Relaxed structures from a DFT study of RuCp2 adsorbed on 4H-SiC(0001), with one OH on each top Si atom

They can include metastable forms and reference structures, such as a clean host or a free molecule. Learned potentials proposed many of the starting structures, and made any amorphous part.

A slab (C58H34O12RuSi48), relaxed in r2SCAN+rVV10 with the first 36 atoms held:
153
Lattice="10.6518 0 0 -5.3259 9.2248 0 0 0 32" pbc="T T F"
H 0 0 5
H 5.326 0 5
H 2.663 1.538 5
H 7.989 1.538 5
H 0 3.075 5
H 5.326 3.075 5
H -2.663 4.613 5
H 2.663 4.613 5
H 0 6.15 5
H 5.326 6.15 5
H -2.663 7.688 5
H 2.663 7.688 5
C 0 0 6.098
C 5.326 0 6.098
C 2.663 1.537 6.098
C 7.989 1.537 6.098
C 0 3.075 6.098
C 5.326 3.075 6.098
C -2.663 4.612 6.098
C 2.663 4.612 6.098
C 0 6.15 6.098
C 5.326 6.15 6.098
C -2.663 7.687 6.098
C 2.663 7.687 6.098
Si 3.551 0 6.729
Si 8.877 0 6.729
Si 0.888 1.537 6.729
Si 6.213 1.537 6.729
Si -1.775 3.075 6.729
Si 3.551 3.075 6.729
Si 0.888 4.612 6.729
Si 6.213 4.612 6.729
Si -1.775 6.15 6.729
Si 3.551 6.15 6.729
Si -4.438 7.687 6.729
Si 0.888 7.687 6.729
C 3.551 0.001 8.617
C 8.877 0.001 8.617
C 0.888 1.536 8.617
C 6.213 1.536 8.617
C -1.776 3.076 8.617
C 3.551 3.076 8.617
C 0.888 4.611 8.616
C 6.213 4.611 8.617
C -1.775 6.151 8.617
C 3.551 6.151 8.617
C -4.438 7.686 8.617
C 0.888 7.686 8.616
Si 2.663 1.539 9.246
Si 7.989 1.539 9.246
Si 0 3.073 9.245
Si 5.326 3.073 9.246
Si -2.663 4.614 9.246
Si 2.663 4.614 9.245
Si 0 6.148 9.245
Si 5.327 6.148 9.247
Si -2.663 7.688 9.247
Si 2.663 7.689 9.246
Si -5.326 9.223 9.246
Si 0 9.223 9.246
C 2.663 1.541 11.129
C 7.989 1.542 11.129
C 0 3.07 11.127
C 5.326 3.07 11.129
C -2.664 4.617 11.13
C 2.663 4.617 11.127
C 0 6.145 11.128
C 5.327 6.145 11.13
C -2.663 7.691 11.131
C 2.663 7.692 11.129
C 0 9.219 11.129
C 5.326 9.22 11.129
Si 1.775 0.006 11.765
Si 7.101 0.006 11.764
Si 4.439 1.53 11.763
Si 9.764 1.531 11.764
Si 1.775 3.082 11.761
Si 7.101 3.081 11.764
Si -0.887 4.606 11.762
Si 4.438 4.605 11.762
Si -3.551 6.156 11.768
Si 1.775 6.156 11.763
Si -0.887 7.68 11.765
Si 4.438 7.681 11.764
C 1.78 0.018 13.658
C 7.105 0.017 13.657
C 4.444 1.519 13.654
C 9.768 1.52 13.656
C 1.779 3.093 13.651
C 7.106 3.091 13.656
C -0.883 4.594 13.652
C 4.442 4.594 13.653
C -3.546 6.167 13.665
C 1.78 6.167 13.654
C -0.882 7.669 13.655
C 4.442 7.67 13.654
Si 2.675 1.56 14.259
Si 8 1.556 14.266
Si 0.011 3.054 14.262
Si 5.338 3.055 14.263
Si -2.649 4.629 14.265
Si 2.674 4.631 14.261
Si 0.011 6.128 14.263
Si 5.334 6.129 14.264
Si -2.65 7.71 14.27
Si 2.674 7.707 14.264
Si 0.011 9.203 14.268
Si 5.336 9.204 14.265
O 8.102 1.626 15.915
O 2.781 1.651 15.905
O 0.121 2.983 15.911
O 5.446 2.984 15.912
O -2.513 4.686 15.912
O 2.779 4.702 15.911
O 0.106 6.035 15.913
O 5.411 6.049 15.913
O -2.516 7.793 15.913
O 2.774 7.778 15.913
O -5.226 9.124 15.913
O 0.109 9.122 15.917
H 7.304 1.989 16.33
H 2.01 2.072 16.319
H -0.678 2.63 16.332
H 4.637 2.647 16.327
H 1.983 5.069 16.327
H -0.668 5.594 16.3
H 4.608 5.669 16.306
H 1.982 8.158 16.325
H -0.683 8.731 16.321
H 4.636 8.73 16.317
H 7.346 4.991 16.375
H -3.273 8.175 16.384
H 1.018 0.863 17.939
H 6.61 6.485 17.877
H -1.354 6.733 18.073
H 3.697 1.096 18.204
C -3.465 6.507 18.79
C 1.567 0.893 18.868
C -2.044 6.634 18.896
C 2.986 1.011 19.011
Ru -2.987 8.339 19.866
C 6.653 6.426 20.113
C 1 0.805 20.176
C -1.703 6.629 20.283
H -0.051 0.712 20.406
C 3.292 0.997 20.407
H 5.61 6.319 20.37
H -0.707 6.705 20.69
H 4.276 1.075 20.84
C -2.911 6.502 21.035
C 2.064 0.869 21.126
H -2.987 6.466 22.111
H 1.959 0.833 22.2

A slab (C58H34O12RuSi48), relaxed in r2SCAN+rVV10 with the first 36 atoms held:
153
Lattice="10.6518 0 0 -5.3259 9.2248 0 0 0 32" pbc="T T F"
H 0 0 5
H 5.326 0 5
H 2.663 1.538 5
H 7.989 1.538 5
H 0 3.075 5
H 5.326 3.075 5
H -2.663 4.613 5
H 2.663 4.613 5
H 0 6.15 5
H 5.326 6.15 5
H -2.663 7.688 5
H 2.663 7.688 5
C 0 0 6.098
C 5.326 0 6.098
C 2.663 1.537 6.098
C 7.989 1.537 6.098
C 0 3.075 6.098
C 5.326 3.075 6.098
C -2.663 4.612 6.098
C 2.663 4.612 6.098
C 0 6.15 6.098
C 5.326 6.15 6.098
C -2.663 7.687 6.098
C 2.663 7.687 6.098
Si 3.551 0 6.729
Si 8.877 0 6.729
Si 0.888 1.537 6.729
Si 6.213 1.537 6.729
Si -1.775 3.075 6.729
Si 3.551 3.075 6.729
Si 0.888 4.612 6.729
Si 6.213 4.612 6.729
Si -1.775 6.15 6.729
Si 3.551 6.15 6.729
Si -4.438 7.687 6.729
Si 0.888 7.687 6.729
C 3.551 0.001 8.617
C 8.877 0.002 8.617
C 0.888 1.536 8.617
C 6.214 1.536 8.617
C -1.775 3.076 8.617
C 3.551 3.076 8.617
C 0.888 4.611 8.617
C 6.214 4.611 8.617
C -1.775 6.151 8.617
C 3.551 6.151 8.617
C -4.438 7.686 8.617
C 0.888 7.686 8.617
Si 2.663 1.539 9.246
Si 7.989 1.539 9.246
Si 0 3.073 9.246
Si 5.327 3.073 9.246
Si -2.663 4.614 9.246
Si 2.663 4.614 9.245
Si 0 6.148 9.246
Si 5.326 6.148 9.246
Si -2.663 7.689 9.247
Si 2.663 7.689 9.245
Si -5.325 9.223 9.246
Si 0 9.223 9.247
C 2.663 1.542 11.13
C 7.989 1.542 11.13
C 0.001 3.07 11.13
C 5.327 3.07 11.129
C -2.662 4.617 11.13
C 2.663 4.617 11.128
C 0.001 6.146 11.13
C 5.327 6.145 11.129
C -2.662 7.692 11.13
C 2.663 7.693 11.128
C 0 9.22 11.13
C 5.327 9.221 11.129
Si 1.776 0.007 11.765
Si 7.102 0.007 11.765
Si 4.439 1.531 11.764
Si 9.764 1.531 11.764
Si 1.776 3.082 11.765
Si 7.102 3.082 11.766
Si -0.887 4.606 11.765
Si 4.439 4.605 11.762
Si -3.55 6.156 11.764
Si 1.777 6.157 11.763
Si -0.887 7.681 11.766
Si 4.438 7.682 11.761
C 1.781 0.017 13.658
C 7.107 0.017 13.657
C 4.444 1.52 13.655
C 9.77 1.52 13.655
C 1.781 3.093 13.657
C 7.107 3.093 13.66
C -0.882 4.595 13.656
C 4.444 4.594 13.652
C -3.545 6.167 13.656
C 1.783 6.167 13.653
C -0.881 7.669 13.659
C 4.444 7.672 13.651
Si 2.676 1.558 14.266
Si 8.002 1.557 14.266
Si 0.012 3.055 14.265
Si 5.337 3.056 14.264
Si -2.651 4.634 14.268
Si 2.677 4.633 14.266
Si 0.016 6.128 14.264
Si 5.336 6.131 14.257
Si -2.651 7.707 14.265
Si 2.677 7.706 14.263
Si -5.315 9.204 14.264
Si 0.013 9.205 14.266
O 2.784 1.633 15.915
O 8.112 1.631 15.916
O 0.11 2.971 15.915
O 5.43 2.972 15.915
O -2.527 4.705 15.913
O 2.788 4.707 15.913
O 0.14 6.046 15.91
O 5.43 6.06 15.902
O -2.547 7.783 15.915
O 2.79 7.779 15.912
O -5.224 9.127 15.915
O 0.118 9.132 15.915
H 1.992 2.009 16.331
H 7.314 1.989 16.335
H -0.673 2.556 16.31
H 4.629 2.591 16.311
H 1.998 5.078 16.336
H -0.629 5.638 16.338
H 4.621 5.718 16.316
H -3.352 8.127 16.335
H 1.988 8.119 16.337
H -0.686 8.783 16.329
H 4.617 8.771 16.312
H 7.361 5.077 16.381
H 5.519 4.338 17.992
H -1.553 6.865 17.974
H -1.482 4.168 18.095
H 5.49 7.031 18.209
C -1.481 4.84 18.939
C 5.535 4.905 18.912
C -1.514 6.27 18.873
C 5.518 6.331 19.029
Ru 7.359 5.565 19.91
C 5.574 4.357 20.231
C -1.506 6.771 20.211
C -1.455 4.463 20.316
C 5.545 6.66 20.418
H 5.59 3.307 20.48
H -1.521 7.811 20.498
H -1.426 3.453 20.695
H 5.538 7.656 20.833
C -1.472 5.655 21.102
C 5.58 5.44 21.161
H 5.603 5.353 22.236
H -1.457 5.704 22.18

A slab (C58H34O12RuSi48), relaxed in r2SCAN+rVV10 with the first 36 atoms held:
153
Lattice="10.6518 0 0 -5.3259 9.2248 0 0 0 32" pbc="T T F"
H 0 0 5
H 5.326 0 5
H 2.663 1.538 5
H 7.989 1.538 5
H 0 3.075 5
H 5.326 3.075 5
H -2.663 4.613 5
H 2.663 4.613 5
H 0 6.15 5
H 5.326 6.15 5
H -2.663 7.688 5
H 2.663 7.688 5
C 0 0 6.098
C 5.326 0 6.098
C 2.663 1.537 6.098
C 7.989 1.537 6.098
C 0 3.075 6.098
C 5.326 3.075 6.098
C -2.663 4.612 6.098
C 2.663 4.612 6.098
C 0 6.15 6.098
C 5.326 6.15 6.098
C -2.663 7.687 6.098
C 2.663 7.687 6.098
Si 3.551 0 6.729
Si 8.877 0 6.729
Si 0.888 1.537 6.729
Si 6.213 1.537 6.729
Si -1.775 3.075 6.729
Si 3.551 3.075 6.729
Si 0.888 4.612 6.729
Si 6.213 4.612 6.729
Si -1.775 6.15 6.729
Si 3.551 6.15 6.729
Si -4.438 7.687 6.729
Si 0.888 7.687 6.729
C 3.551 0.001 8.617
C 8.877 0.001 8.617
C 0.888 1.536 8.617
C 6.214 1.536 8.617
C -1.776 3.076 8.617
C 3.551 3.076 8.617
C 0.888 4.611 8.617
C 6.213 4.611 8.617
C -1.775 6.151 8.617
C 3.551 6.151 8.617
C -4.438 7.686 8.617
C 0.888 7.686 8.617
Si 2.663 1.539 9.246
Si 7.989 1.539 9.246
Si 0 3.073 9.246
Si 5.326 3.073 9.245
Si -2.663 4.614 9.246
Si 2.663 4.614 9.245
Si 0 6.148 9.246
Si 5.326 6.149 9.246
Si -2.663 7.689 9.247
Si 2.663 7.689 9.246
Si -5.326 9.223 9.247
Si 0 9.223 9.246
C 2.663 1.542 11.129
C 7.989 1.541 11.129
C -0.001 3.071 11.129
C 5.326 3.07 11.128
C -2.663 4.617 11.129
C 2.663 4.617 11.127
C 0 6.145 11.13
C 5.326 6.146 11.129
C -2.663 7.692 11.13
C 2.663 7.692 11.13
C 0 9.22 11.129
C 5.326 9.22 11.13
Si 1.775 0.006 11.765
Si 7.101 0.006 11.765
Si 4.439 1.53 11.763
Si 9.764 1.531 11.765
Si 1.775 3.082 11.762
Si 7.101 3.08 11.762
Si -0.888 4.606 11.764
Si 4.438 4.606 11.762
Si -3.551 6.156 11.764
Si 1.776 6.156 11.764
Si -0.887 7.681 11.765
Si 4.438 7.681 11.765
C 1.78 0.017 13.659
C 7.105 0.016 13.658
C 4.444 1.52 13.654
C 9.769 1.521 13.658
C 1.779 3.094 13.652
C 7.106 3.089 13.652
C -0.884 4.595 13.657
C 4.443 4.596 13.652
C -3.546 6.167 13.656
C 1.781 6.167 13.655
C -0.881 7.67 13.656
C 4.444 7.67 13.657
Si 2.674 1.561 14.259
Si 8 1.556 14.266
Si 0.012 3.056 14.266
Si 5.338 3.057 14.259
Si -2.653 4.629 14.261
Si 2.675 4.633 14.262
Si 0.012 6.129 14.265
Si 5.338 6.13 14.265
Si -2.649 7.707 14.264
Si 2.674 7.707 14.265
Si -5.314 9.206 14.268
Si 0.01 9.206 14.27
O 8.102 1.627 15.915
O 2.782 1.654 15.905
O 0.126 2.984 15.914
O 5.441 2.994 15.91
O -2.564 4.686 15.91
O 2.787 4.704 15.911
O 0.131 6.047 15.911
O 5.441 6.053 15.914
O -2.518 7.779 15.908
O 2.776 7.787 15.915
O -5.222 9.129 15.918
O 0.119 9.137 15.92
H 7.304 1.986 16.331
H 2.003 2.058 16.32
H -0.669 2.628 16.34
H 4.618 2.681 16.317
H 7.256 4.98 16.316
H 1.987 5.057 16.332
H -0.652 5.675 16.347
H 4.638 5.695 16.325
H 1.986 8.18 16.319
H 4.628 8.757 16.32
H -3.305 8.108 16.368
H -0.683 8.799 16.353
H -2.363 6.312 17.911
H 1.503 0.455 17.978
H 4.016 1.43 18.154
H 0.122 7.308 18.175
C -1.861 6.509 18.845
C 2.054 0.639 18.888
C 3.379 1.169 18.984
C -0.545 7.052 18.984
Ru -1.983 8.415 19.893
C 1.571 0.42 20.215
C -2.39 6.29 20.153
C 3.711 1.282 20.369
H -3.364 5.885 20.384
C -0.265 7.169 20.38
H 0.601 0.03 20.48
H 4.641 1.654 20.769
H 0.651 7.543 20.812
C 2.594 0.819 21.129
C -1.404 6.699 21.102
H 2.531 0.78 22.206
H -1.501 6.656 22.175

A slab (C58H34O12RuSi48), relaxed in r2SCAN+rVV10 with the first 36 atoms held:
153
Lattice="10.6518 0 0 -5.3259 9.2248 0 0 0 32" pbc="T T F"
H 0 0 5
H 5.326 0 5
H 2.663 1.538 5
H 7.989 1.538 5
H 0 3.075 5
H 5.326 3.075 5
H -2.663 4.613 5
H 2.663 4.613 5
H 0 6.15 5
H 5.326 6.15 5
H -2.663 7.688 5
H 2.663 7.688 5
C 0 0 6.098
C 5.326 0 6.098
C 2.663 1.537 6.098
C 7.989 1.537 6.098
C 0 3.075 6.098
C 5.326 3.075 6.098
C -2.663 4.612 6.098
C 2.663 4.612 6.098
C 0 6.15 6.098
C 5.326 6.15 6.098
C -2.663 7.687 6.098
C 2.663 7.687 6.098
Si 3.551 0 6.729
Si 8.877 0 6.729
Si 0.888 1.537 6.729
Si 6.213 1.537 6.729
Si -1.775 3.075 6.729
Si 3.551 3.075 6.729
Si 0.888 4.612 6.729
Si 6.213 4.612 6.729
Si -1.775 6.15 6.729
Si 3.551 6.15 6.729
Si -4.438 7.687 6.729
Si 0.888 7.687 6.729
C 3.551 0.001 8.617
C 8.877 0.001 8.617
C 0.888 1.536 8.617
C 6.214 1.536 8.617
C -1.775 3.076 8.617
C 3.551 3.076 8.617
C 0.888 4.611 8.617
C 6.214 4.611 8.617
C -1.775 6.151 8.617
C 3.551 6.151 8.617
C -4.438 7.686 8.617
C 0.888 7.686 8.617
Si 2.663 1.539 9.245
Si 7.989 1.539 9.246
Si 0 3.073 9.246
Si 5.327 3.074 9.246
Si -2.662 4.614 9.247
Si 2.664 4.614 9.246
Si 0.001 6.148 9.246
Si 5.327 6.148 9.247
Si -2.662 7.689 9.246
Si 2.664 7.689 9.246
Si -5.326 9.223 9.246
Si 0 9.223 9.246
C 2.664 1.542 11.127
C 7.989 1.542 11.129
C 0.001 3.07 11.13
C 5.327 3.071 11.129
C -2.662 4.617 11.13
C 2.664 4.617 11.129
C 0.001 6.145 11.129
C 5.327 6.145 11.13
C -2.662 7.692 11.13
C 2.664 7.691 11.13
C 0.001 9.22 11.129
C 5.326 9.22 11.129
Si 1.776 0.007 11.762
Si 7.102 0.005 11.763
Si 4.439 1.531 11.762
Si 9.765 1.531 11.763
Si 1.777 3.082 11.763
Si 7.102 3.081 11.764
Si -0.886 4.606 11.765
Si 4.439 4.606 11.765
Si -3.55 6.156 11.766
Si 1.776 6.156 11.765
Si -0.886 7.68 11.765
Si 4.439 7.681 11.766
C 1.781 0.019 13.652
C 7.107 0.015 13.655
C 4.445 1.522 13.653
C 9.769 1.52 13.655
C 1.783 3.092 13.654
C 7.108 3.091 13.656
C -0.88 4.595 13.657
C 4.445 4.596 13.657
C -3.544 6.167 13.658
C 1.781 6.166 13.656
C -0.88 7.67 13.657
C 4.445 7.67 13.658
Si 2.677 1.558 14.262
Si 8.001 1.555 14.262
Si 0.014 3.053 14.261
Si 5.339 3.056 14.265
Si -2.648 4.631 14.265
Si 2.676 4.633 14.265
Si 0.013 6.129 14.271
Si 5.34 6.13 14.269
Si -2.65 7.71 14.261
Si 2.675 7.706 14.266
Si -5.313 9.206 14.265
Si 0.013 9.207 14.261
O 2.791 1.631 15.911
O 8.096 1.619 15.912
O 0.13 2.966 15.907
O 5.443 2.981 15.914
O -2.528 4.699 15.91
O 2.775 4.715 15.915
O 0.132 6.054 15.919
O 5.44 6.054 15.919
O -2.545 7.801 15.906
O 2.777 7.777 15.915
O -5.202 9.136 15.913
O 0.114 9.149 15.912
H 7.275 1.937 16.32
H 1.991 1.981 16.333
H -0.647 2.578 16.337
H 4.641 2.624 16.327
H 1.992 5.13 16.312
H 4.639 5.687 16.325
H 1.979 8.14 16.33
H -3.328 8.199 16.32
H 4.655 8.778 16.337
H -0.718 8.868 16.324
H 7.33 5.034 16.354
H -0.652 5.695 16.366
H 8.539 3.228 17.996
H -0.899 7.468 18.001
H 0.436 4.089 18.105
H -3.46 6.62 18.116
C -1.546 3.414 18.895
C -1.465 7.281 18.899
C -0.197 3.887 18.954
C -2.817 6.819 18.96
Ru -1.508 5.348 19.9
C 8.636 3.255 20.235
C -0.99 7.434 20.238
C 0.164 4.019 20.329
C -3.175 6.684 20.336
H 7.656 2.911 20.527
H -0.007 7.772 20.527
H 1.12 4.35 20.703
H 6.52 6.359 20.712
C -0.959 3.63 21.121
C -2.047 7.065 21.126
H -1.001 3.617 22.199
H -2.001 7.076 22.204
